Relaxed crystal structures

Ir3Zn5 (Cmmm), relaxed in r2SCAN:
{"group": "Cmmm", "cell": {"a": 7.227, "b": 7.559, "c": 4.002}, "sites": [["Ir", "2a", 0, 0, 0], ["Ir", "4j", 0, 0.2821, 0.5], ["Zn", "2b", 0.5, 0, 0], ["Zn", "4e", 0.25, 0.25, 0], ["Zn", "4h", 0.2223, 0, 0.5]]}

LiIr2Zn4 (I4/mmm), relaxed in r2SCAN:
{"group": "I4/mmm", "cell": {"a": 6.002, "c": 5.753}, "sites": [["Li", "2a", 0, 0, 0], ["Ir", "4c", 0, 0.5, 0], ["Zn", "8f", 0.25, 0.25, 0.25]]}

LiIr2Zn4 (I4/mmm), relaxed in r2SCAN:
{"group": "I4/mmm", "cell": {"a": 6.101, "c": 5.545}, "sites": [["Li", "2a", 0, 0, 0], ["Ir", "4d", 0, 0.5, 0.25], ["Zn", "8h", 0.2853, 0.2853, 0]]}

Ir3Zn8 (C2/m), relaxed in r2SCAN:
{"group": "C2/m", "cell": {"a": 9.332, "b": 3.133, "c": 10.555, "beta": 104.06}, "sites": [["Ir", "2a", 0, 0, 0], ["Ir", "4i", 0.0956, 0, 0.6447], ["Zn", "4i", 0.1783, 0, 0.2734], ["Zn", "4i", 0.272, 0, 0.9084], ["Zn", "4i", 0.3678, 0, 0.5434], ["Zn", "4i", 0.4547, 0, 0.1792]]}

TiIrZn2 (Pmmn), relaxed in r2SCAN:
{"group": "Pmmn", "origin": 2, "cell": {"a": 4.393, "b": 5.498, "c": 4.715}, "sites": [["Ti", "2a", 0.25, 0.25, 0.1269], ["Ir", "2b", 0.25, 0.75, 0.1664], ["Zn", "4e", 0.25, 0.5072, 0.6528]]}

TiIrZn2 (Fm-3m), relaxed in r2SCAN:
{"group": "Fm-3m", "cell": {"a": 6.065}, "sites": [["Ti", "4a", 0, 0, 0], ["Ir", "4b", 0.5, 0.5, 0.5], ["Zn", "8c", 0.25, 0.25, 0.25]]}

TiIrZn2 (I4/mmm), relaxed in r2SCAN:
{"group": "I4/mmm", "cell": {"a": 4.101, "c": 6.654}, "sites": [["Ti", "2a", 0, 0, 0], ["Ir", "2b", 0, 0, 0.5], ["Zn", "4d", 0, 0.5, 0.25]]}

CaIr4Zn8 (I4/mmm), relaxed in r2SCAN:
{"group": "I4/mmm", "cell": {"a": 8.547, "c": 5.575}, "sites": [["Ca", "2a", 0, 0, 0], ["Ir", "8f", 0.25, 0.25, 0.25], ["Zn", "8i", 0.3262, 0, 0], ["Zn", "8j", 0.2671, 0.5, 0]]}

BaIrZn3 (Imma), relaxed in r2SCAN:
{"group": "Imma", "cell": {"a": 6.695, "b": 9.573, "c": 7.018}, "sites": [["Ba", "4e", 0, 0.25, 0.4223], ["Ir", "4a", 0, 0, 0], ["Zn", "4e", 0, 0.25, 0.9327], ["Zn", "8g", 0.25, 0.5375, 0.25]]}

BaIrZn3 (I4mm), relaxed in r2SCAN:
{"group": "I4mm", "cell": {"a": 4.708, "c": 9.834}, "sites": [["Ba", "2a", 0, 0, 0], ["Ir", "2a", 0, 0, 0.6501], ["Zn", "2a", 0, 0, 0.3983], ["Zn", "4b", 0, 0.5, 0.2361]]}
